Relaxed structures from a DFT study of Al substituting for Rh at the asymmetric 52.2° grain boundary (3 -4 0)/(2 -11 10) (Σ75) in CsCl-type RhAl

They can include metastable forms and reference structures, such as a clean host or a free molecule. Learned potentials proposed many of the starting structures, and made any amorphous part.

A form of the boundary (Al165Rh157), relaxed in r2SCAN:
322
Lattice="8.9356 0 0.0008 -2.9785 14.8927 0.0099 -0.706 6.3002 32.9235" pbc="T T T"
Rh 0 0 0
Rh 5.957 0 -0.001
Al -1.479 12.816 0.3
Al 1.498 12.816 0.302
Al 4.477 12.815 0.299
Rh 0.013 10.73 0.587
Rh 2.99 10.728 0.581
Rh 5.97 10.732 0.579
Al -1.484 8.636 0.878
Al 1.495 8.637 0.877
Al 4.475 8.636 0.88
Rh 5.951 6.542 1.191
Rh -0.006 6.551 1.188
Rh 2.973 6.553 1.191
Al 1.475 4.464 1.503
Al 4.454 4.462 1.506
Al 7.43 4.462 1.504
Rh -0.015 2.371 1.793
Rh 2.966 2.373 1.789
Rh 5.94 2.373 1.785
Al -1.498 15.183 2.103
Al 1.488 15.185 2.109
Al 4.467 15.184 2.107
Rh 0.01 13.11 2.384
Rh 2.989 13.111 2.378
Rh 5.967 13.11 2.382
Al -1.472 11.025 2.668
Al 1.509 11.027 2.669
Al 4.485 11.025 2.665
Rh 0.014 8.924 2.943
Rh 2.987 8.931 2.947
Rh 5.97 8.924 2.935
Al 1.478 6.837 3.289
Al 4.466 6.834 3.291
Al 7.433 6.836 3.29
Rh -0.025 4.769 3.563
Rh 2.954 4.766 3.57
Rh 5.931 4.751 3.581
Al 1.463 2.671 3.865
Al 4.436 2.67 3.887
Al 7.409 2.666 3.863
Rh -2.989 15.471 4.198
Rh -0.02 15.47 4.175
Rh 2.976 15.477 4.186
Al -1.475 13.398 4.521
Al 1.516 13.405 4.515
Al 4.492 13.402 4.51
Rh 0.038 11.314 4.722
Rh 3.014 11.324 4.735
Rh 5.987 11.306 4.714
Al -1.449 9.216 5.005
Al 1.521 9.22 5.016
Al 4.488 9.21 4.993
Rh -0.013 7.142 5.349
Rh 2.968 7.126 5.347
Rh 5.942 7.13 5.339
Al 4.413 5.047 5.737
Al 1.436 5.056 5.707
Al 7.396 5.08 5.713
Rh 2.895 2.936 5.926
Rh -0.072 2.961 5.887
Rh 5.913 2.958 5.936
Al 1.409 15.775 6.265
Al -1.516 15.767 6.386
Al 4.497 15.773 6.397
Rh 0.034 13.71 6.588
Rh 3.036 13.669 6.589
Rh 5.988 13.703 6.599
Al -1.42 11.606 6.826
Al 1.591 11.61 6.865
Al 4.538 11.604 6.864
Rh 6.015 9.45 6.993
Rh 0.089 9.492 7.06
Rh 3.062 9.467 7.051
Al 4.376 7.325 7.533
Al 1.496 7.408 7.498
Al 7.435 7.409 7.598
Rh 2.823 5.25 7.788
Rh -0.06 5.415 7.759
Rh 5.895 5.401 7.781
Al 1.222 3.158 7.946
Al 4.376 3.279 7.966
Al 7.355 3.32 7.985
Rh 2.808 15.956 8.245
Al -1.461 13.934 8.714
Al 1.705 13.784 8.84
Rh 6.091 11.808 8.856
Rh 0.123 11.885 8.894
Al 4.669 9.645 9.006
Al -1.381 9.78 8.965
Rh 3.222 11.825 9.037
Al 1.681 9.814 9.061
Al 4.669 14.1 9.054
Al 0.279 15.815 9.654
Rh -2.205 16.183 9.772
Al 1.218 6.126 10.08
Al 4.176 16.757 10.107
Al 2.286 3.456 10.231
Rh -0.313 3.996 10.171
Al 6.184 4.783 10.248
Rh 4.717 2.756 10.264
Rh 3.713 5.522 10.453
Rh 7.631 6.852 10.453
Al 5.148 7.49 10.709
Rh 2.641 8.256 10.794
Al 0.111 8.84 11.037
Rh 6.414 9.625 11.049
Al -0.994 11.702 11.151
Al 3.97 10.429 11.284
Rh 1.531 10.989 11.273
Al 3.058 13.094 11.359
Rh 0.595 13.764 11.428
Rh 5.511 12.42 11.472
Al -1.848 14.478 11.604
Rh 4.644 15.112 11.816
Al 2.158 15.792 11.84
Al 0.186 2.358 12.063
Rh -0.33 16.554 12.051
Rh 6.662 3.068 12.272
Al 4.133 3.832 12.355
Rh 1.644 4.476 12.418
Al -0.823 5.162 12.395
Rh 5.648 5.848 12.629
Al 3.127 6.544 12.645
Rh 0.644 7.19 12.795
Al 7.085 7.913 12.82
Rh 4.578 8.615 13.049
Al 2.098 9.305 13.073
Rh -0.411 10.017 13.206
Al 6.053 10.733 13.293
Al 1.085 12.123 13.445
Rh 3.555 11.427 13.474
Rh -1.36 12.796 13.561
Al 5.105 13.477 13.694
Rh 2.621 14.177 13.753
Al 0.153 14.842 13.811
Rh -2.316 15.571 13.992
Al 4.141 16.25 14.061
Rh 1.65 16.959 14.18
Al 2.139 2.774 14.276
Rh -0.329 3.465 14.39
Al 6.118 4.159 14.495
Rh 3.624 4.86 14.604
Al 1.137 5.539 14.686
Rh 7.594 6.239 14.776
Al 5.113 6.934 14.883
Rh 2.618 7.618 14.977
Al 0.135 8.318 15.041
Rh 6.59 9.015 15.177
Al 4.104 9.712 15.285
Rh 1.612 10.407 15.372
Al -0.864 11.115 15.463
Rh 5.601 11.802 15.585
Al 3.11 12.508 15.694
Rh 0.639 13.194 15.747
Al -1.839 13.885 15.855
Rh 4.616 14.578 15.961
Al 2.134 15.27 16.034
Rh -0.342 15.966 16.148
Al -2.829 16.666 16.256
Rh 3.62 17.356 16.352
Al 4.116 3.161 16.46
Rh 1.634 3.859 16.568
Al 8.083 4.55 16.663
Rh 5.596 5.249 16.771
Al 3.12 5.946 16.886
Rh 0.638 6.638 16.958
Al 7.093 7.331 17.064
Rh 4.615 8.021 17.173
Al 2.144 8.708 17.226
Rh -0.347 9.413 17.335
Al 6.118 10.1 17.457
Rh 3.642 10.809 17.547
Al 1.15 11.503 17.634
Rh -1.336 12.2 17.742
Al 5.119 12.898 17.879
Rh 2.636 13.598 17.942
Al 0.141 14.281 18.036
Rh -2.34 14.977 18.143
Al 4.117 15.677 18.233
Rh 1.63 16.355 18.315
Al -0.864 17.057 18.424
Rh 5.584 17.751 18.529
Al 3.115 18.442 18.644
Rh 3.604 4.256 18.74
Al 1.113 4.965 18.859
Rh 7.57 5.644 18.927
Al 5.101 6.373 19.108
Rh 2.633 7.038 19.166
Al 0.149 7.738 19.225
Rh 6.614 8.42 19.358
Rh 1.699 9.788 19.445
Al 4.169 9.093 19.474
Al -0.799 10.483 19.626
Rh 5.665 11.198 19.713
Al 3.157 11.911 19.847
Rh 0.676 12.6 19.871
Al -1.831 13.302 20.099
Rh 4.61 14.025 20.124
Al 2.127 14.671 20.274
Rh -0.394 15.367 20.29
Al -2.858 16.053 20.523
Rh 3.61 16.739 20.502
Al 1.121 17.384 20.564
Rh -1.408 18.147 20.647
Rh 5.584 4.662 20.868
Al 5.068 18.858 20.857
Al 3.096 5.424 21.08
Rh 0.61 6.104 21.104
Al 7.102 6.737 21.315
Rh -0.257 8.796 21.447
Rh 4.659 7.451 21.491
Al 2.196 8.121 21.56
Rh 3.723 10.226 21.646
Al 1.285 10.787 21.636
Al 6.248 9.513 21.768
Rh -1.16 11.59 21.871
Al 5.143 12.376 21.882
Rh 2.613 12.96 22.125
Al 0.106 13.725 22.21
Rh -2.377 14.363 22.466
Rh 1.541 15.694 22.467
Al -0.93 16.432 22.671
Rh 5.567 17.219 22.749
Al 2.968 17.759 22.688
Rh 0.537 18.459 22.655
Al 1.078 4.459 22.813
Al 4.036 15.089 22.84
Rh 7.459 5.033 23.147
Al 4.975 5.4 23.266
Al 0.585 7.115 23.865
Rh 2.032 9.39 23.882
Al 3.573 11.402 23.858
Al 0.585 11.57 23.913
Rh 5.131 9.33 24.026
Al 6.635 11.435 23.955
Al 3.549 7.432 24.079
Rh -0.837 9.407 24.063
Al 6.716 7.281 24.205
Rh 2.446 5.26 24.674
Al -2.101 17.895 24.935
Al 0.878 17.936 24.953
Al 4.032 18.057 24.973
Rh -0.641 15.815 25.138
Rh 2.432 15.966 25.131
Rh 5.314 15.8 25.16
Al -2.181 13.806 25.321
Al 3.758 13.807 25.422
Al 0.878 13.891 25.386
Rh 2.192 11.748 25.868
Rh 5.165 11.723 25.859
Rh -0.761 11.765 25.927
Al 0.716 9.611 26.055
Al 3.663 9.605 26.055
Al 6.674 9.609 26.093
Rh -0.734 7.512 26.32
Rh 2.218 7.546 26.331
Rh 5.22 7.506 26.331
Al 0.757 5.443 26.522
Al 6.77 5.448 26.533
Al 3.845 5.441 26.655
Rh -0.659 18.257 26.984
Rh 2.359 18.28 26.993
Rh 5.326 18.254 27.033
Al -2.141 16.135 27.207
Al 0.841 16.168 27.183
Al 3.818 16.16 27.213
Rh -0.688 14.085 27.58
Rh 2.287 14.09 27.573
Rh 5.267 14.073 27.57
Al 0.766 12.006 27.926
Al 3.733 11.995 27.903
Al 6.703 11.999 27.915
Rh -0.733 9.909 28.205
Rh 2.24 9.892 28.184
Rh 5.216 9.902 28.197
Al 0.762 7.813 28.409
Al 3.738 7.811 28.404
Al 6.729 7.818 28.398
Rh 2.278 5.738 28.733
Rh 5.274 5.745 28.744
Rh 8.243 5.744 28.721
Al 0.818 18.546 29.032
Al -2.155 18.549 29.056
Al 3.791 18.544 29.054
Rh 2.3 16.45 29.349
Rh -0.677 16.465 29.339
Rh 5.279 16.446 29.356
Al -2.179 14.379 29.629
Al 0.788 14.382 29.628
Al 3.776 14.378 29.63
Rh -0.716 12.292 29.984
Rh 2.267 12.284 29.973
Rh 5.24 12.291 29.976
Al 3.745 10.188 30.25
Al 0.769 10.191 30.255
Al 6.726 10.191 30.251
Rh -0.713 8.105 30.537
Rh 2.265 8.105 30.541
Rh 5.244 8.105 30.536
Al 0.788 6.031 30.812
Al 3.766 6.031 30.81
Al 6.752 6.033 30.816
Rh -0.686 18.843 31.134
Rh 2.288 18.843 31.131
Rh 5.269 18.844 31.126
Al -2.176 16.753 31.415
Al 0.8 16.754 31.413
Al 3.779 16.751 31.416
Rh -0.697 14.673 31.729
Rh 2.281 14.663 31.728
Rh 5.26 14.664 31.732
Al 0.779 12.579 32.039
Al 3.759 12.578 32.042
Al 6.738 12.579 32.041
Rh -0.716 10.483 32.34
Rh 2.264 10.488 32.339
Rh 5.241 10.486 32.333
Al 0.777 8.4 32.621
Al 3.756 8.4 32.617
Al 6.733 8.4 32.619
Rh 2.276 6.322 32.911

A form of the boundary (Al163Rh155), relaxed in r2SCAN:
318
Lattice="8.9356 0 0.0055 -2.9785 14.8927 0.0025 0.9929 7.8908 32.5732" pbc="T T T"
Rh 0 0 0
Rh 2.977 0.009 -0.001
Rh 2.98 14.884 0.009
Al -1.478 12.824 0.314
Al 1.498 12.822 0.316
Al 4.479 12.821 0.323
Rh 0.011 10.728 0.6
Rh 2.994 10.73 0.591
Rh 5.966 10.73 0.599
Al -1.487 8.635 0.897
Al 1.49 8.636 0.899
Al 4.473 8.637 0.904
Rh 5.945 6.548 1.182
Rh -0.009 6.552 1.176
Rh 2.969 6.552 1.178
Al 1.471 4.462 1.478
Al 4.451 4.46 1.479
Al 7.429 4.459 1.479
Rh -0.005 2.358 1.765
Rh 2.963 2.366 1.773
Rh 5.945 2.368 1.764
Al -1.48 15.179 2.12
Al 1.489 15.18 2.118
Al 4.481 15.179 2.125
Rh 0.014 13.123 2.377
Rh 2.999 13.101 2.399
Rh 5.977 13.109 2.409
Al -1.489 11.021 2.668
Al 1.521 11.021 2.662
Al 4.489 11.021 2.69
Rh -0.004 8.926 2.959
Rh 2.978 8.938 2.968
Rh 5.96 8.93 2.974
Al 1.476 6.849 3.282
Al 4.44 6.844 3.283
Al 7.411 6.842 3.278
Rh 5.92 4.749 3.534
Rh -0.028 4.755 3.514
Rh 2.943 4.761 3.535
Al 4.427 2.651 3.837
Al 7.441 2.654 3.829
Al 1.468 2.661 3.851
Rh 0.008 15.47 4.219
Rh 2.998 15.469 4.172
Rh 5.986 15.467 4.225
Al 1.527 13.413 4.526
Al -1.464 13.412 4.568
Al 4.532 13.402 4.563
Rh 0.032 11.298 4.652
Rh 3.021 11.311 4.746
Rh 5.988 11.306 4.759
Al 1.443 9.218 5.1
Al 4.481 9.206 5.063
Al 7.479 9.204 5.127
Rh 2.937 7.131 5.345
Rh 5.894 7.124 5.336
Rh -0.04 7.151 5.301
Al 4.362 5.071 5.646
Al 7.383 5.071 5.606
Al 1.448 5.074 5.662
Rh 5.903 2.924 5.827
Rh 2.915 2.936 5.9
Rh -0.035 2.961 5.876
Al 4.563 15.743 6.347
Al 1.504 15.712 6.416
Rh 0.082 13.614 6.581
Rh 3.06 13.688 6.585
Al -1.397 15.735 6.643
Al -1.309 11.473 6.724
Al 1.509 11.525 6.711
Rh 6.074 13.642 6.751
Al 4.55 11.588 6.91
Rh 3.019 9.456 7.047
Rh 6.005 9.476 7.099
Al 1.362 7.518 7.428
Al 7.294 7.37 7.479
Rh -0.142 5.453 7.625
Rh 5.789 5.373 7.661
Al 4.404 3.262 7.795
Al 7.276 3.397 7.786
Rh 2.842 5.42 7.824
Al 1.331 3.367 7.925
Al 4.366 7.536 7.908
Rh 3.193 16.008 8.38
Al -1.017 9.592 8.646
Al 2.874 10.921 8.912
Rh 0.303 11.627 8.856
Al 1.836 13.722 8.854
Al 6.727 12.272 9.013
Rh 4.333 13.004 9.093
Al 5.814 15.039 9.086
Rh -0.642 14.286 9.284
Al 0.95 16.23 9.64
Rh 5.523 3.491 9.926
Al 7.049 5.532 9.916
Rh -1.51 16.881 9.869
Al 7.954 2.544 10.023
Al 3.022 4.098 10.018
Rh 0.553 4.724 10.118
Al 2.045 6.836 10.128
Rh 4.517 6.236 10.174
Rh -0.438 7.625 10.173
Al 5.958 8.354 10.324
Rh 3.466 9.012 10.471
Al 0.975 9.749 10.601
Al 4.914 11.143 10.829
Rh 7.403 10.454 10.861
Rh 2.427 11.865 11.059
Al -0.069 12.569 11.126
Rh 6.369 13.22 11.292
Al 3.918 13.969 11.319
Rh 1.473 14.57 11.483
Al -0.997 15.222 11.609
Al 2.988 16.627 11.718
Rh 5.461 15.907 11.816
Rh 0.544 17.341 11.919
Al 1.019 3.135 12.009
Rh 7.472 3.849 12.094
Al 4.997 4.567 12.114
Rh 2.511 5.238 12.245
Al 0.022 5.946 12.226
Rh 6.497 6.64 12.32
Al 3.989 7.336 12.386
Rh 1.496 8.02 12.505
Al 7.969 8.696 12.577
Rh 5.462 9.418 12.731
Al 2.98 10.098 12.805
Rh 0.498 10.808 13.001
Al 6.923 11.514 13.111
Rh 4.441 12.191 13.23
Al 1.969 12.889 13.345
Rh -0.524 13.563 13.479
Al 5.946 14.245 13.598
Rh 3.456 14.961 13.675
Al 1.002 15.65 13.753
Rh -1.452 16.351 13.898
Al 4.975 17.056 13.959
Al 3.002 3.556 14.131
Rh 2.5 17.75 14.051
Rh 0.513 4.256 14.229
Al 6.961 4.961 14.281
Rh 4.487 5.655 14.37
Al 2 6.352 14.447
Rh 8.456 7.04 14.529
Al 5.972 7.732 14.603
Rh 3.491 8.426 14.721
Al 1.011 9.115 14.817
Rh 7.453 9.806 14.946
Al 4.967 10.503 15.053
Rh 2.492 11.194 15.188
Al 0.005 11.888 15.304
Rh 6.45 12.577 15.44
Al 3.966 13.276 15.53
Rh 1.488 13.97 15.647
Al -0.988 14.665 15.759
Rh 5.461 15.357 15.853
Al 2.983 16.053 15.937
Rh 0.513 16.747 16.045
Al -1.972 17.446 16.118
Rh 4.475 18.143 16.203
Al 4.974 3.95 16.285
Rh 2.475 4.64 16.378
Al 8.922 5.337 16.463
Rh 6.437 6.036 16.536
Al 3.967 6.73 16.644
Rh 1.489 7.427 16.728
Al 7.938 8.119 16.822
Rh 5.462 8.813 16.934
Al 2.984 9.508 17.051
Rh 0.5 10.206 17.141
Al 6.945 10.896 17.278
Rh 4.458 11.59 17.393
Al 1.983 12.281 17.528
Rh -0.503 12.977 17.636
Al 5.939 13.669 17.764
Rh 3.459 14.357 17.86
Al 0.978 15.051 17.979
Rh -1.506 15.744 18.052
Al 4.95 16.431 18.135
Rh 2.463 17.128 18.211
Al -0.011 17.823 18.301
Rh 6.437 18.527 18.353
Rh 4.45 5.034 18.53
Al 3.948 19.228 18.45
Al 1.975 5.727 18.622
Rh 8.402 6.433 18.683
Al 5.948 7.133 18.828
Rh 3.494 7.822 18.907
Al 1.004 8.538 18.983
Rh 7.474 9.22 19.102
Al 4.981 9.894 19.237
Rh 2.509 10.592 19.351
Al 0.027 11.27 19.47
Rh 6.452 11.975 19.581
Al 3.97 12.686 19.776
Rh 1.488 13.365 19.85
Al -1.019 14.088 20.004
Rh 5.454 14.763 20.076
Al 2.961 15.448 20.195
Rh 0.453 16.143 20.261
Rh 4.439 17.545 20.336
Al 6.928 16.838 20.356
Al 1.953 18.217 20.467
Rh -0.522 18.935 20.488
Al 5.931 19.648 20.572
Rh 6.406 5.443 20.662
Rh 1.489 6.876 20.765
Al 3.962 6.156 20.863
Al 7.947 7.561 20.972
Rh 5.477 8.214 21.098
Al 3.032 8.815 21.262
Rh 0.581 9.563 21.289
Al 7.019 10.214 21.455
Rh 4.523 10.919 21.522
Rh -0.453 12.329 21.72
Al 2.036 11.641 21.752
Al 5.975 13.034 21.981
Rh 3.484 13.771 22.11
Al 0.992 14.43 22.257
Rh 7.388 15.159 22.409
Rh 2.433 16.548 22.407
Al 4.905 15.948 22.454
Rh 6.397 18.06 22.464
Al 3.928 18.685 22.564
Al -1.004 20.24 22.559
Rh 8.46 5.902 22.713
Al -0.099 17.252 22.666
Rh 1.427 19.293 22.656
Al 6 6.553 22.941
Rh 7.592 8.498 23.298
Al 1.136 7.745 23.495
Rh 2.617 9.779 23.489
Al 0.223 10.511 23.568
Al 5.114 9.061 23.727
Rh 6.647 11.156 23.725
Al 4.076 11.863 23.669
Al 7.967 13.191 23.935
Rh 3.757 6.775 24.201
Al 2.584 15.247 24.673
Al 5.619 19.417 24.657
Rh 4.108 17.363 24.757
Al -0.326 19.386 24.796
Al 2.546 19.521 24.787
Rh 1.161 17.41 24.92
Rh 7.092 17.331 24.957
Al -0.344 15.414 25.103
Al 5.588 15.265 25.153
Rh 0.945 13.307 25.483
Rh 3.931 13.328 25.534
Al 2.4 11.195 25.671
Rh 0.876 9.141 25.831
Al 8.347 7.048 25.938
Al 5.441 11.258 25.87
Al 8.259 11.31 25.857
Rh 3.89 9.095 25.997
Rh 6.868 9.17 26
Al 2.387 7.041 26.235
Al 5.446 7.072 26.165
Rh 4.035 19.848 26.681
Rh 6.985 19.823 26.705
Rh 1.047 19.859 26.754
Al 2.588 17.713 26.935
Al 5.502 17.709 26.919
Al -0.433 17.713 26.975
Rh 1.056 15.659 27.246
Rh 4.013 15.652 27.237
Rh 6.99 15.632 27.28
Al -0.529 13.579 27.454
Al 2.469 13.577 27.518
Al 5.507 13.565 27.482
Rh 0.962 11.477 27.822
Rh 3.929 11.472 27.835
Rh 6.918 11.485 27.929
Al 2.418 9.382 28.019
Al 8.414 9.371 28.013
Al 5.423 9.371 28.055
Rh 0.964 7.317 28.356
Rh 3.952 7.315 28.41
Rh 6.942 7.314 28.363
Al 2.523 20.132 28.745
Al 5.482 20.123 28.73
Al -0.491 20.13 28.752
Rh 1.03 18.034 29.047
Rh 4.007 18.023 29.047
Rh 6.978 18.029 29.067
Al -0.461 15.942 29.303
Al 2.51 15.94 29.299
Al 5.474 15.934 29.299
Rh 3.972 13.845 29.613
Rh 0.99 13.854 29.607
Rh 6.954 13.857 29.622
Al 2.461 11.762 29.891
Al 5.429 11.763 29.92
Al 8.439 11.763 29.913
Rh 0.973 9.674 30.172
Rh 3.951 9.683 30.182
Rh 6.936 9.66 30.204
Al 2.469 7.605 30.457
Al 5.461 7.603 30.463
Al 8.43 7.604 30.461
Rh 1.005 20.416 30.817
Rh 3.987 20.418 30.809
Rh 6.955 20.426 30.817
Al -0.479 18.325 31.103
Al 2.499 18.323 31.102
Al 5.479 18.321 31.103
Rh 1.005 16.236 31.399
Rh 3.981 16.231 31.403
Rh 6.959 16.232 31.406
Al 2.477 14.147 31.678
Al 5.46 14.147 31.682
Al 8.437 14.149 31.685
Rh 0.984 12.054 31.982
Rh 3.956 12.054 31.99
Rh 6.939 12.055 31.982
Al 2.471 9.962 32.258
Al 5.452 9.961 32.265
Al 8.428 9.96 32.267
